Relaxed surfaces of GaTi3N2 (P63/mmc)

Miller indices refer to the conventional cell with roughly a = 3.0 Å, c = 18.1 Å. A slab's termination, or an adsorbate's site, needn't be the most stable one. Unless it was free, the lattice is the bulk crystal's, which may come from another functional.

A (10-10) slab with N4Ti2 beyond the crystal's formula (Ga8N20Ti26), relaxed in r2SCAN:
54
Lattice="2.9977 0 0 0 18.1186 0 0 0 26.8149" pbc="T T F"
N 0 0.958 7.556
N 0 8.101 7.556
Ti 1.499 0.005 8.288
Ti 1.499 9.054 8.288
Ga 1.499 4.53 8.464
Ti 0 2.278 8.918
Ti 0 6.781 8.918
N 0 10.452 9.126
N 0 16.726 9.126
N 1.499 1.219 9.898
N 1.499 7.84 9.898
Ti 1.499 11.411 9.997
Ti 1.499 15.767 9.997
Ti 0 9.071 10.847
Ga 0 13.589 10.804
Ti 0 18.107 10.847
Ga 0 4.53 10.868
Ti 1.499 2.366 11.613
Ti 1.499 6.693 11.613
N 1.499 10.312 11.687
N 1.499 16.866 11.687
N 0 1.247 12.522
N 0 7.812 12.522
Ti 0 11.44 12.596
Ti 0 15.738 12.596
Ti 1.499 0 13.407
Ga 1.499 4.53 13.425
Ti 1.499 9.059 13.407
Ga 1.499 13.589 13.389
Ti 0 2.381 14.219
Ti 0 6.678 14.219
N 0 10.306 14.293
N 0 16.872 14.293
N 1.499 1.252 15.127
N 1.499 7.807 15.127
Ti 1.499 11.425 15.202
Ti 1.499 15.753 15.202
Ga 0 13.589 15.947
Ti 0 0.012 15.968
Ga 0 4.53 16.011
Ti 0 9.047 15.968
Ti 1.499 2.352 16.818
Ti 1.499 6.708 16.818
N 1.499 10.279 16.917
N 1.499 16.899 16.917
N 0 1.393 17.689
N 0 7.666 17.689
Ti 0 11.337 17.897
Ti 0 15.841 17.897
Ga 1.499 13.589 18.351
Ti 1.499 9.064 18.527
Ti 1.499 18.114 18.527
N 0 10.017 19.259
N 0 17.16 19.259

A (10-10) slab with N6Ti4 beyond the crystal's formula (Ga16N38Ti52), relaxed in r2SCAN:
106
Lattice="5.9953 0 0 0 18.1186 0 0 0 26.8149" pbc="T T F"
N 0 0.911 7.501
N 0 8.09 7.557
N 2.998 8.095 7.557
Ti 1.5 9.047 8.289
Ti 4.495 9.047 8.289
Ti 1.431 18.063 8.347
Ti 4.564 18.063 8.347
Ga 1.531 4.519 8.445
Ga 4.465 4.519 8.445
Ti 0 2.295 8.856
Ti 0 6.768 8.908
Ti 2.998 6.775 8.924
N 2.998 16.756 9.046
Ti 2.998 2.321 9.107
N 0 10.446 9.123
N 2.998 10.446 9.123
N 0 16.794 9.129
N 1.483 1.215 9.914
N 4.512 1.215 9.914
N 1.497 7.834 9.899
N 4.498 7.834 9.899
Ti 1.499 11.407 9.991
Ti 4.496 11.407 9.991
Ti 1.515 15.754 9.994
Ti 4.48 15.754 9.994
Ti 0 0.004 10.833
Ga 2.998 4.53 10.848
Ti 0 9.067 10.844
Ti 2.998 9.07 10.848
Ga 0 13.591 10.778
Ga 2.998 13.586 10.803
Ti 2.998 18.114 10.848
Ga 0 4.522 10.86
Ti 1.492 2.366 11.626
Ti 4.503 2.366 11.626
Ti 1.498 6.692 11.616
Ti 4.497 6.692 11.616
N 1.499 10.31 11.686
N 4.496 10.31 11.686
N 1.501 16.863 11.685
N 4.494 16.863 11.685
N 0 1.247 12.534
N 2.998 1.246 12.538
N 0 7.811 12.523
N 2.998 7.809 12.525
Ti 0 11.436 12.588
Ti 2.998 11.443 12.592
Ti 0 15.739 12.585
Ti 2.998 15.737 12.578
Ti 1.499 0 13.407
Ti 4.496 0 13.407
Ga 1.505 4.529 13.422
Ga 4.49 4.529 13.422
Ti 1.499 9.059 13.407
Ti 4.496 9.059 13.407
Ga 1.492 13.589 13.393
Ga 4.503 13.589 13.393
Ti 0 2.382 14.237
Ti 2.998 2.379 14.229
Ti 0 6.675 14.223
Ti 2.998 6.683 14.227
N 0 10.31 14.29
N 2.998 10.308 14.292
N 0 16.873 14.277
N 2.998 16.872 14.281
N 1.497 1.255 15.13
N 4.499 1.255 15.13
N 1.498 7.809 15.129
N 4.497 7.809 15.129
Ti 1.5 11.427 15.199
Ti 4.496 11.427 15.199
Ti 1.506 15.753 15.188
Ti 4.49 15.753 15.188
Ti 0 0.005 15.967
Ga 0 4.533 16.011
Ga 2.998 4.527 16.037
Ti 0 9.049 15.967
Ti 2.998 9.052 15.971
Ga 0 13.588 15.967
Ga 2.998 13.596 15.955
Ti 2.998 18.115 15.981
Ti 1.483 2.365 16.821
Ti 4.513 2.365 16.821
Ti 1.498 6.711 16.823
Ti 4.497 6.711 16.823
N 1.501 10.285 16.916
N 4.495 10.285 16.916
N 1.515 16.904 16.901
N 4.481 16.904 16.901
N 2.998 1.324 17.686
N 0 7.673 17.692
N 2.998 7.673 17.692
Ti 0 15.798 17.708
N 0 1.362 17.769
Ti 0 11.344 17.891
Ti 2.998 11.351 17.907
Ti 2.998 15.824 17.959
Ga 1.467 13.6 18.37
Ga 4.528 13.6 18.37
Ti 1.567 0.056 18.467
Ti 4.428 0.056 18.467
Ti 1.497 9.071 18.526
Ti 4.498 9.071 18.526
N 0 10.024 19.258
N 2.998 10.028 19.258
N 2.998 17.207 19.314
